Relaxed structures from a DFT study of B on Ge's site at the Lomer edge dislocation in Ge (Fd-3m)

They can include metastable forms and reference structures, such as a clean host or a free molecule. Learned potentials proposed many of the starting structures, and made any amorphous part.

The defect in the dipole's cell (BGe559, charge +1), relaxed in r2SCAN:
560
Lattice="19.962 -20.1924 -2.0262 19.9653 20.1924 1.9898 0 0 16.0607" pbc="T T T"
Ge 33.371 -0.505 -0.052
Ge 20.046 -18.035 -0.021
Ge 22.152 -16.593 -0.024
Ge 18.168 -16.547 -0.023
Ge 20.495 -12.271 -0.024
Ge 24.504 -12.27 -0.027
Ge 16.596 -12.208 -0.02
Ge 12.633 -12.132 -0.049
Ge 14.645 -10.799 -0.033
Ge 18.568 -10.789 -0.02
Ge 22.503 -10.818 -0.027
Ge 26.571 -10.843 -0.029
Ge 8.64 -6.784 -0.007
Ge 12.637 -6.784 -0.013
Ge 16.518 -6.617 -0.018
Ge 20.4 -6.486 -0.026
Ge 24.435 -6.441 -0.029
Ge 28.563 -6.296 -0.03
Ge 32.659 -6.298 -0.032
Ge 10.639 -5.488 -0.009
Ge 6.773 -5.278 -0.006
Ge 14.507 -5.276 -0.012
Ge 18.357 -5.059 -0.021
Ge 22.343 -5.025 -0.027
Ge 26.407 -4.942 -0.03
Ge 34.814 -4.945 -0.034
Ge 30.611 -4.76 -0.031
Ge 9.391 -1.322 -0.009
Ge 11.885 -1.323 -0.007
Ge 5.631 -0.829 -0.003
Ge 15.645 -0.828 -0.018
Ge 1.601 -0.749 -0.002
Ge 19.684 -0.747 -0.023
Ge 23.736 -0.681 -0.028
Ge 37.486 -0.683 -0.038
Ge 27.858 -0.504 -0.048
Ge 30.616 4.207 1.879
Ge 28.62 8.058 1.946
Ge 19.682 -19.443 1.987
Ge 22.338 -15.158 1.984
Ge 18.361 -15.131 1.986
Ge 20.399 -13.697 1.984
Ge 24.427 -13.737 1.981
Ge 16.525 -13.578 1.988
Ge 14.652 -9.451 1.977
Ge 10.64 -9.44 1.994
Ge 18.569 -9.397 1.987
Ge 22.507 -9.364 1.98
Ge 26.575 -9.337 1.979
Ge 30.609 -9.329 1.977
Ge 8.627 -8.118 2
Ge 12.658 -8.117 1.994
Ge 16.584 -7.998 1.985
Ge 20.496 -7.913 1.983
Ge 24.506 -7.911 1.979
Ge 28.585 -7.817 1.977
Ge 10.638 -4.187 1.999
Ge 6.862 -3.916 2.002
Ge 14.414 -3.915 1.995
Ge 18.166 -3.643 1.985
Ge 22.16 -3.589 1.979
Ge 26.285 -3.469 1.971
Ge 34.94 -3.473 1.968
Ge 30.615 -3.217 1.973
Ge 8.865 -2.612 1.999
Ge 12.412 -2.612 2.001
Ge 5.186 -2.227 2.004
Ge 16.093 -2.225 1.991
Ge 20.05 -2.155 1.987
Ge 24.08 -2.098 1.98
Ge 37.143 -2.101 1.969
Ge 28.254 -1.932 1.964
Ge 32.973 -1.933 1.959
Ge 8.272 1.965 2.001
Ge 13.009 1.965 1.994
Ge 4.104 2.108 2.004
Ge 17.18 2.106 1.99
Ge 21.207 2.155 1.985
Ge 25.171 2.23 1.979
Ge 36.056 2.232 1.969
Ge 28.854 2.618 1.961
Ge 32.377 2.618 1.966
Ge 10.639 3.237 1.997
Ge 6.301 3.493 2
Ge 14.98 3.49 1.995
Ge 19.1 3.595 1.992
Ge 23.093 3.64 1.989
Ge 26.851 3.92 1.97
Ge 34.381 3.921 1.963
Ge 8.621 7.829 1.997
Ge 12.669 7.827 1.995
Ge 16.748 7.918 1.993
Ge 20.758 7.915 1.989
Ge 24.657 7.98 1.984
Ge 10.644 9.339 1.996
Ge 14.68 9.346 1.994
Ge 18.748 9.368 1.992
Ge 22.685 9.397 1.988
Ge 26.612 9.39 1.97
Ge 30.612 9.416 1.977
Ge 24.728 13.572 1.987
Ge 16.822 13.745 1.993
Ge 20.851 13.699 1.991
Ge 22.892 15.128 1.99
Ge 18.913 15.162 1.991
Ge 30.613 5.461 3.942
Ge 20.049 -18.035 3.995
Ge 22.154 -16.592 3.991
Ge 18.172 -16.547 3.994
Ge 20.498 -12.27 3.993
Ge 24.505 -12.269 3.989
Ge 16.597 -12.21 3.997
Ge 12.654 -12.099 4.001
Ge 10.646 -10.77 4.006
Ge 14.662 -10.777 3.998
Ge 18.569 -10.791 3.994
Ge 22.505 -10.816 3.989
Ge 26.572 -10.842 3.987
Ge 8.639 -6.789 4.009
Ge 12.637 -6.788 4.002
Ge 16.511 -6.628 3.996
Ge 20.4 -6.486 3.989
Ge 24.437 -6.438 3.984
Ge 28.563 -6.295 3.984
Ge 32.659 -6.297 3.982
Ge 10.639 -5.492 4.006
Ge 6.774 -5.28 4.009
Ge 14.506 -5.278 4.003
Ge 18.352 -5.067 3.993
Ge 22.342 -5.024 3.988
Ge 26.409 -4.937 3.981
Ge 34.812 -4.94 3.977
Ge 30.611 -4.758 3.981
Ge 9.391 -1.322 4.006
Ge 11.885 -1.323 4.008
Ge 5.633 -0.83 4.012
Ge 15.643 -0.829 3.997
Ge 1.603 -0.749 4.013
Ge 19.682 -0.747 3.992
Ge 23.733 -0.682 3.987
Ge 37.489 -0.685 3.977
Ge 27.844 -0.533 3.983
Ge 33.385 -0.534 3.979
Ge 7.861 0.548 4.009
Ge 13.416 0.548 4.002
Ge 3.759 0.69 4.012
Ge 17.524 0.688 3.999
Ge 21.574 0.748 3.995
Ge 25.615 0.835 3.989
Ge 35.615 0.836 3.977
Ge 29.371 1.341 3.977
Ge 31.862 1.34 3.98
Ge 10.642 4.774 4.004
Ge 6.437 4.956 4.007
Ge 14.849 4.953 4.002
Ge 18.913 5.03 3.999
Ge 22.894 5.056 3.994
Ge 26.746 5.271 3.981
Ge 34.479 5.273 3.977
Ge 8.592 6.309 4.005
Ge 12.692 6.308 4.003
Ge 16.821 6.45 4.002
Ge 20.855 6.489 3.999
Ge 24.735 6.61 3.993
Ge 28.625 6.769 3.983
Ge 32.605 6.77 3.977
Ge 26.596 10.738 3.98
Ge 18.748 10.821 4
Ge 22.683 10.79 3.995
Ge 14.681 10.852 4.002
Ge 24.668 12.19 3.989
Ge 16.748 12.277 4
Ge 20.756 12.272 3.998
Ge 12.67 12.374 4.002
Ge 23.079 16.544 3.999
Ge 19.094 16.597 3.998
Ge 21.203 18.035 3.996
Ge 19.682 -19.444 6.002
Ge 22.338 -15.158 6
Ge 18.361 -15.131 6.003
Ge 20.399 -13.698 6
Ge 24.427 -13.737 5.996
Ge 16.525 -13.578 6.006
Ge 14.653 -9.451 6.017
Ge 10.64 -9.44 6.017
Ge 18.569 -9.397 6.002
Ge 22.509 -9.361 5.996
Ge 26.575 -9.335 5.994
Ge 30.609 -9.328 5.993
Ge 8.627 -8.118 6.02
Ge 12.658 -8.117 6.013
Ge 16.584 -7.997 6.01
Ge 20.497 -7.913 5.998
Ge 24.509 -7.906 5.995
Ge 28.585 -7.814 5.993
Ge 10.638 -4.187 6.012
Ge 6.863 -3.916 6.016
Ge 14.413 -3.916 6.009
Ge 18.165 -3.644 5.997
Ge 22.159 -3.59 5.994
Ge 26.278 -3.477 5.992
Ge 34.946 -3.482 5.99
Ge 30.615 -3.225 5.992
Ge 8.865 -2.612 6.013
Ge 12.412 -2.612 6.015
Ge 5.187 -2.228 6.019
Ge 16.092 -2.225 6.006
Ge 20.049 -2.156 6.001
Ge 24.078 -2.099 5.997
Ge 37.144 -2.102 5.986
Ge 32.978 -1.951 5.989
Ge 28.249 -1.95 5.993
Ge 8.272 1.965 6.016
Ge 13.008 1.964 6.009
Ge 4.106 2.108 6.019
Ge 17.178 2.106 6.005
Ge 21.205 2.154 6.001
Ge 25.164 2.227 5.997
Ge 36.062 2.229 5.987
Ge 28.843 2.615 5.989
Ge 32.388 2.616 5.994
Ge 10.639 3.237 6.012
Ge 6.302 3.493 6.015
Ge 14.98 3.49 6.01
Ge 19.098 3.595 6.008
Ge 23.089 3.641 6.005
Ge 26.843 3.919 5.996
Ge 34.389 3.92 5.99
Ge 30.616 4.191 5.993
Ge 8.621 7.83 6.013
Ge 12.668 7.828 6.011
Ge 16.747 7.918 6.009
Ge 20.755 7.916 6.006
Ge 24.657 7.978 6
Ge 28.599 8.092 5.997
Ge 10.644 9.34 6.011
Ge 14.679 9.347 6.01
Ge 18.746 9.37 6.009
Ge 22.685 9.396 6.003
Ge 26.594 9.413 6.002
Ge 24.736 13.56 6.001
Ge 16.821 13.748 6.006
Ge 20.852 13.699 6.006
Ge 22.899 15.119 6.004
Ge 18.913 15.163 6.005
Ge 20.046 -18.036 8.011
Ge 22.152 -16.593 8.007
Ge 18.169 -16.548 8.01
Ge 20.495 -12.271 8.009
Ge 24.504 -12.27 8.004
Ge 16.597 -12.208 8.013
Ge 12.633 -12.132 8.05
Ge 14.645 -10.799 8.029
Ge 18.568 -10.789 8.009
Ge 22.504 -10.817 8.004
Ge 26.571 -10.842 8.002
Ge 8.639 -6.784 8.025
Ge 12.637 -6.784 8.019
Ge 16.518 -6.617 8.011
Ge 20.401 -6.485 8.004
Ge 24.437 -6.438 8.004
Ge 28.563 -6.294 8.002
Ge 32.659 -6.297 8
Ge 10.639 -5.488 8.022
Ge 6.773 -5.277 8.024
Ge 14.507 -5.276 8.018
Ge 18.358 -5.059 8.008
Ge 22.343 -5.023 8.004
Ge 26.409 -4.936 8.005
Ge 34.811 -4.94 8.002
Ge 30.611 -4.758 8.003
Ge 9.391 -1.323 8.02
Ge 11.885 -1.323 8.022
Ge 1.603 -0.75 8.027
Ge 5.633 -0.83 8.026
Ge 15.643 -0.829 8.012
Ge 19.681 -0.748 8.007
Ge 23.733 -0.682 8.004
Ge 37.489 -0.685 7.994
Ge 27.844 -0.533 8.003
Ge 33.385 -0.534 7.998
Ge 7.861 0.548 8.024
Ge 13.416 0.547 8.017
Ge 3.759 0.69 8.027
Ge 17.524 0.688 8.014
Ge 21.573 0.747 8.01
Ge 25.615 0.835 8.008
Ge 35.616 0.835 7.996
Ge 29.371 1.34 8.003
Ge 31.861 1.34 8.006
Ge 10.642 4.774 8.02
Ge 6.437 4.956 8.023
Ge 14.85 4.953 8.017
Ge 18.913 5.03 8.015
Ge 22.894 5.056 8.011
Ge 26.746 5.271 8.008
Ge 34.479 5.273 8.003
Ge 30.613 5.461 8.043
Ge 8.592 6.309 8.02
Ge 12.692 6.308 8.018
Ge 16.821 6.45 8.017
Ge 20.855 6.488 8.015
Ge 24.735 6.61 8.01
Ge 28.625 6.769 8.013
Ge 32.604 6.77 8.006
Ge 26.595 10.739 8.021
Ge 18.746 10.824 8.016
Ge 22.683 10.79 8.01
Ge 14.68 10.853 8.017
Ge 24.667 12.191 8.014
Ge 16.745 12.281 8.016
Ge 20.756 12.273 8.013
Ge 12.669 12.376 8.018
Ge 23.08 16.543 8.01
Ge 19.095 16.596 8.014
Ge 21.204 18.034 8.009
Ge 19.677 -19.443 10.018
Ge 22.336 -15.159 10.015
Ge 18.355 -15.132 10.019
Ge 20.395 -13.7 10.016
Ge 24.426 -13.738 10.011
Ge 16.524 -13.575 10.019
Ge 10.639 -9.439 10.032
Ge 14.661 -9.436 10.021
Ge 18.57 -9.396 10.017
Ge 22.508 -9.363 10.011
Ge 26.575 -9.337 10.01
Ge 30.609 -9.329 10.008
Ge 8.627 -8.116 10.034
Ge 12.657 -8.115 10.027
Ge 16.592 -7.988 10.019
Ge 20.498 -7.913 10.013
Ge 24.507 -7.91 10.01
Ge 28.585 -7.817 10.009
Ge 10.638 -4.185 10.029
Ge 6.862 -3.915 10.032
Ge 14.414 -3.914 10.025
Ge 18.166 -3.641 10.014
Ge 22.16 -3.589 10.011
Ge 26.285 -3.468 10.014
Ge 34.94 -3.473 10.011
Ge 30.615 -3.217 10.011
Ge 8.864 -2.611 10.028
Ge 12.412 -2.611 10.031
Ge 5.186 -2.227 10.035
Ge 16.093 -2.224 10.022
Ge 20.051 -2.154 10.018
Ge 24.08 -2.098 10.015
Ge 37.143 -2.101 10.003
Ge 28.255 -1.932 10.023
Ge 32.973 -1.933 10.019
Ge 8.272 1.965 10.031
Ge 13.009 1.964 10.024
Ge 4.105 2.108 10.035
Ge 17.18 2.106 10.021
Ge 21.207 2.154 10.017
Ge 25.17 2.229 10.014
Ge 36.056 2.232 10.004
Ge 28.854 2.617 10.017
Ge 32.377 2.618 10.022
Ge 10.639 3.237 10.027
Ge 6.302 3.493 10.03
Ge 14.98 3.489 10.025
Ge 19.099 3.595 10.023
Ge 23.093 3.639 10.021
Ge 26.851 3.919 10.022
Ge 34.381 3.92 10.015
Ge 8.621 7.83 10.028
Ge 12.668 7.828 10.026
Ge 16.747 7.918 10.024
Ge 20.758 7.915 10.022
Ge 24.657 7.98 10.017
Ge 28.619 8.059 10.046
Ge 10.644 9.34 10.026
Ge 14.679 9.347 10.025
Ge 18.748 9.369 10.023
Ge 22.685 9.397 10.018
Ge 26.611 9.391 10.033
Ge 30.611 9.416 10.016
Ge 24.728 13.572 10.016
Ge 16.82 13.749 10.026
Ge 20.851 13.7 10.021
Ge 22.892 15.128 10.018
Ge 18.912 15.163 10.021
Ge 30.616 4.207 10.107
Ge 20.024 -18.032 12.026
Ge 18.135 -16.55 12.024
Ge 22.139 -16.593 12.022
Ge 20.498 -12.271 12.023
Ge 24.505 -12.27 12.019
Ge 16.599 -12.206 12.027
Ge 12.663 -12.104 12.031
Ge 14.664 -10.774 12.029
Ge 18.571 -10.789 12.025
Ge 22.505 -10.817 12.019
Ge 26.572 -10.843 12.017
Ge 8.639 -6.783 12.039
Ge 12.637 -6.783 12.033
Ge 16.517 -6.618 12.027
Ge 20.4 -6.486 12.019
Ge 24.435 -6.441 12.016
Ge 28.563 -6.296 12.016
Ge 32.659 -6.298 12.014
Ge 10.639 -5.488 12.037
Ge 6.773 -5.277 12.039
Ge 14.507 -5.275 12.033
Ge 18.357 -5.06 12.023
Ge 22.343 -5.025 12.019
Ge 26.407 -4.942 12.017
Ge 34.814 -4.945 12.013
Ge 30.611 -4.76 12.015
Ge 9.391 -1.321 12.036
Ge 11.885 -1.322 12.038
Ge 5.631 -0.829 12.042
Ge 15.645 -0.828 12.028
Ge 1.6 -0.748 12.044
Ge 19.684 -0.746 12.024
Ge 23.737 -0.68 12.02
Ge 37.486 -0.683 12.01
Ge 27.859 -0.504 12.033
Ge 33.371 -0.505 12.029
Ge 7.86 0.548 12.039
Ge 13.418 0.548 12.032
Ge 3.756 0.69 12.042
Ge 17.527 0.688 12.029
Ge 21.578 0.747 12.026
Ge 25.622 0.833 12.022
Ge 35.609 0.833 12.011
Ge 10.642 4.774 12.035
Ge 6.435 4.956 12.038
Ge 14.85 4.953 12.032
Ge 18.915 5.029 12.03
Ge 22.9 5.055 12.028
Ge 26.747 5.282 12.028
Ge 34.477 5.285 12.023
Ge 8.592 6.309 12.035
Ge 12.693 6.307 12.033
Ge 16.823 6.449 12.032
Ge 20.858 6.486 12.03
Ge 24.735 6.613 12.024
Ge 32.549 6.712 12.047
Ge 18.746 10.822 12.031
Ge 22.681 10.791 12.025
Ge 26.585 10.755 12.024
Ge 14.68 10.852 12.032
Ge 24.659 12.201 12.023
Ge 16.747 12.277 12.031
Ge 20.755 12.273 12.028
Ge 12.669 12.374 12.033
Ge 23.078 16.545 12.027
Ge 19.094 16.597 12.03
Ge 21.201 18.036 12.026
Ge 29.375 1.381 12.057
Ge 31.858 1.381 12.06
Ge 28.68 6.711 12.055
Ge 30.613 5.297 12.281
Ge 19.678 -19.444 14.033
Ge 22.335 -15.159 14.029
Ge 18.355 -15.132 14.03
Ge 20.395 -13.7 14.028
Ge 24.425 -13.738 14.026
Ge 16.524 -13.575 14.035
Ge 10.639 -9.439 14.038
Ge 14.661 -9.436 14.034
Ge 18.57 -9.396 14.032
Ge 22.508 -9.364 14.026
Ge 26.575 -9.337 14.024
Ge 30.609 -9.329 14.023
Ge 8.627 -8.116 14.047
Ge 12.657 -8.115 14.041
Ge 16.592 -7.988 14.037
Ge 20.497 -7.913 14.029
Ge 24.507 -7.91 14.025
Ge 28.585 -7.817 14.023
Ge 10.638 -4.185 14.044
Ge 6.862 -3.915 14.047
Ge 14.414 -3.914 14.04
Ge 18.166 -3.642 14.029
Ge 22.159 -3.59 14.025
Ge 26.279 -3.478 14.023
Ge 34.945 -3.482 14.02
Ge 30.615 -3.222 14.022
Ge 8.865 -2.611 14.044
Ge 12.412 -2.611 14.046
Ge 5.186 -2.227 14.05
Ge 16.093 -2.224 14.037
Ge 20.05 -2.154 14.032
Ge 24.079 -2.1 14.028
Ge 37.143 -2.103 14.016
Ge 28.248 -1.948 14.024
Ge 32.979 -1.949 14.019
Ge 8.269 1.965 14.046
Ge 13.011 1.965 14.04
Ge 4.096 2.109 14.05
Ge 17.189 2.107 14.036
Ge 21.229 2.158 14.031
Ge 25.218 2.233 14.027
Ge 36.008 2.235 14.017
Ge 29.037 2.827 14.02
Ge 32.195 2.827 14.024
Ge 10.639 3.237 14.042
Ge 6.297 3.493 14.045
Ge 14.985 3.489 14.04
Ge 19.112 3.594 14.038
Ge 23.126 3.637 14.035
Ge 26.906 3.919 14.027
Ge 34.326 3.919 14.02
B 30.617 4.148 14.023
Ge 8.621 7.829 14.043
Ge 12.668 7.828 14.041
Ge 16.747 7.918 14.039
Ge 20.755 7.916 14.036
Ge 24.654 7.982 14.03
Ge 28.587 8.088 14.027
Ge 10.644 9.339 14.041
Ge 14.679 9.346 14.04
Ge 18.746 9.369 14.038
Ge 22.682 9.398 14.033
Ge 26.591 9.417 14.032
Ge 30.611 9.41 14.027
Ge 24.728 13.571 14.032
Ge 16.822 13.745 14.039
Ge 20.851 13.699 14.036
Ge 22.893 15.127 14.034
Ge 18.913 15.162 14.036
Ge 30.613 5.296 15.763
Ge 13.417 0.547 16.048
Ge 17.526 0.688 16.044
Ge 21.578 0.747 16.04
Ge 25.621 0.833 16.035
Ge 35.609 0.833 16.023
Ge 29.375 1.381 15.984
Ge 31.858 1.381 15.987
Ge 10.642 4.774 16.05
Ge 14.851 4.953 16.047
Ge 18.915 5.029 16.044
Ge 22.9 5.055 16.038
Ge 26.747 5.284 16.022
Ge 34.477 5.286 16.017
Ge 12.693 6.307 16.048
Ge 16.823 6.449 16.047
Ge 20.858 6.486 16.043
Ge 24.735 6.614 16.04
Ge 28.682 6.71 16.001
Ge 32.549 6.712 15.996
Ge 18.746 10.822 16.046
Ge 22.681 10.791 16.041
Ge 26.585 10.755 16.038
Ge 14.68 10.852 16.047
Ge 24.658 12.201 16.041
Ge 16.747 12.277 16.046
Ge 20.755 12.273 16.043
Ge 12.669 12.373 16.048
Ge 23.078 16.545 16.043
Ge 19.095 16.596 16.044
Ge 21.202 18.035 16.041
Ge 7.86 0.548 16.055
Ge 3.756 0.69 16.058
Ge 6.435 4.956 16.053
Ge 8.592 6.309 16.05
